Relaxed crystal structures

Cs2TiF6 (P-3m1), relaxed in r2SCAN+rVV10:
{"group": "P-3m1", "cell": {"a": 6.154, "c": 4.872}, "sites": [["Cs", "2d", "1/3", "2/3", 0.2986], ["Ti", "1a", 0, 0, 0], ["F", "6i", 0.1459, 0.8541, 0.7845]]}

CsTiF4 (P4/mmm), relaxed in r2SCAN+rVV10:
{"group": "P4/mmm", "cell": {"a": 4.017, "c": 6.432}, "sites": [["Cs", "1d", 0.5, 0.5, 0.5], ["Ti", "1a", 0, 0, 0], ["F", "2f", 0, 0.5, 0], ["F", "2g", 0, 0, 0.2937]]}

Ti3O4F4 (P-4m2), relaxed in r2SCAN+rVV10:
{"group": "P-4m2", "cell": {"a": 3.814, "c": 8.578}, "sites": [["Ti", "1a", 0, 0, 0], ["Ti", "2g", 0, 0.5, 0.2764], ["O", "2e", 0, 0, 0.2327], ["O", "2g", 0, 0.5, 0.0425], ["F", "2f", 0.5, 0.5, 0.2714], ["F", "2g", 0, 0.5, 0.4826]]}

Ti3O4F4 (C2), relaxed in r2SCAN+rVV10:
{"group": "C2", "cell": {"a": 5.399, "b": 5.399, "c": 8.564, "beta": 90.31}, "sites": [["Ti", "2a", 0, 0, 0], ["Ti", "4c", 0.2378, 0.242, 0.7229], ["O", "4c", 0.001, 0.003, 0.2331], ["O", "4c", 0.2498, 0.2518, 0.9572], ["F", "4c", 0.0013, 0.5056, 0.7287], ["F", "4c", 0.2499, 0.7573, 0.4833]]}

TiOF (P21/m), relaxed in r2SCAN+rVV10:
{"group": "P2_1/m", "cell": {"a": 5.95, "b": 3.94, "c": 5.776, "beta": 90.1}, "sites": [["Ti", "2e", 0.3942, 0.25, 0.1446], ["Ti", "2e", 0.8622, 0.25, 0.1503], ["O", "2e", 0.1301, 0.25, 0.9108], ["O", "2e", 0.6268, 0.25, 0.8835], ["F", "2e", 0.1242, 0.25, 0.3607], ["F", "2e", 0.6266, 0.25, 0.3906]]}

TiCl2F2 (C2/m), relaxed in r2SCAN+rVV10:
{"group": "C2/m", "cell": {"a": 11.982, "b": 3.855, "c": 9.328, "beta": 114.47}, "sites": [["Ti", "4i", 0.1125, 0, 0.1725], ["F", "4i", 0.0701, 0, 0.942], ["F", "4i", 0.5985, 0, 0.1516], ["Cl", "4i", 0.309, 0, 0.2327], ["Cl", "4i", 0.1043, 0, 0.4023]]}

TiClF3 (C2/m), relaxed in r2SCAN+rVV10:
{"group": "C2/m", "cell": {"a": 9.446, "b": 3.862, "c": 9.868, "beta": 111.1}, "sites": [["Ti", "4i", 0.117, 0, 0.166], ["F", "4i", 0.0998, 0, 0.9547], ["F", "4i", 0.6072, 0, 0.147], ["F", "4i", 0.3139, 0, 0.2145], ["Cl", "4i", 0.0927, 0, 0.3773]]}

Ti2ClF7 (Cm), relaxed in r2SCAN+rVV10:
{"group": "Cm", "cell": {"a": 9.233, "b": 3.864, "c": 8.936, "beta": 112.98}, "sites": [["Ti", "2a", 0.117, 0, 0.178], ["Ti", "2a", 0.8696, 0, 0.8046], ["F", "2a", 0.0953, 0, 0.9423], ["F", "2a", 0.8907, 0, 0.0383], ["F", "2a", 0.6057, 0, 0.1558], ["F", "2a", 0.3789, 0, 0.8222], ["F", "2a", 0.3201, 0, 0.2331], ["F", "2a", 0.6646, 0, 0.7393], ["Cl", "2a", 0.0985, 0, 0.4132], ["F", "2a", 0.898, 0, 0.6234]]}

TiClF3 (P63/m), relaxed in r2SCAN+rVV10:
{"group": "P6_3/m", "cell": {"a": 12.163, "c": 3.855}, "sites": [["Ti", "6h", 0.5325, 0.7, 0.25], ["F", "6h", 0.4863, 0.3051, 0.25], ["F", "6h", 0.3545, 0.5574, 0.25], ["F", "6h", 0.5851, 0.5899, 0.25], ["Cl", "6h", 0.717, 0.8746, 0.25]]}

TiClF3 (I4/m), relaxed in r2SCAN+rVV10:
{"group": "I4/m", "cell": {"a": 13.237, "c": 3.856}, "sites": [["Ti", "8h", 0.0533, 0.2037, 0], ["F", "8h", 0.5513, 0.6884, 0], ["F", "8h", 0.1179, 0.0686, 0], ["F", "8h", 0.1727, 0.2587, 0], ["Cl", "8h", 0.9612, 0.3411, 0]]}

TiClF3 (C2/m), relaxed in r2SCAN+rVV10:
{"group": "I2/m", "cell": {"a": 12.8, "b": 3.854, "c": 13.403, "beta": 94.71}, "sites": [["Ti", "4i", 0.0628, 0, 0.2036], ["Ti", "4i", 0.2059, 0, 0.9541], ["F", "4i", 0.1427, 0, 0.0835], ["F", "4i", 0.9443, 0, 0.0982], ["F", "4i", 0.1799, 0, 0.2803], ["F", "4i", 0.2408, 0, 0.8313], ["F", "4i", 0.562, 0, 0.6882], ["F", "4i", 0.6899, 0, 0.4575], ["Cl", "4i", 0.9531, 0, 0.3205], ["Cl", "4i", 0.3643, 0, 0.029]]}
